Relaxed surfaces of Mo2Se13Bi3Al3 (P312)

Miller indices refer to the conventional cell with roughly a = 6.7 Å, c = 26.5 Å. A slab's termination, or an adsorbate's site, needn't be the most stable one. Unless it was free, the lattice is the bulk crystal's, which may come from another functional.

A (0001) slab (6 Al, 6 Bi, 4 Mo and 26 Se atoms), relaxed in r2SCAN+rVV10:
42
Lattice="6.792 0 0 -3.396 5.8821 0 0 0 38.4798" pbc="T T F"
Se 1.131 1.962 7.283
Se -2.263 3.921 7.283
Se 1.131 5.881 7.283
Al -1.132 1.962 8.311
Al 2.263 3.921 8.311
Al -1.131 5.881 8.311
Se 2.246 0.03 10.599
Se 5.643 1.93 10.599
Se 2.299 3.922 10.599
Bi 0 3.921 12.471
Bi 0 0 12.6
Bi 3.396 1.961 12.599
Se 1.112 1.997 14.222
Se -2.223 3.92 14.222
Se 1.11 5.847 14.222
Se 1.702 0.975 17.614
Se 5.097 0.986 17.614
Se 0 3.921 17.606
Se 3.389 3.921 17.614
Mo 0 0 19.24
Mo -1.696 2.942 19.24
Mo 1.696 2.942 19.24
Mo 0 5.88 19.24
Se 1.695 0.986 20.865
Se 5.09 0.975 20.865
Se 0 3.921 20.874
Se 3.403 3.921 20.865
Se -1.112 1.997 24.257
Se 2.223 3.92 24.257
Se -1.11 5.847 24.257
Bi 0 0 25.88
Bi 3.396 1.961 25.881
Bi 0 3.921 26.009
Se 4.546 0.03 27.881
Se 1.149 1.93 27.881
Se 4.493 3.922 27.881
Al 1.132 1.962 30.169
Al -2.263 3.921 30.169
Al 1.131 5.881 30.169
Se -1.131 1.962 31.197
Se 2.263 3.921 31.197
Se -1.131 5.881 31.197
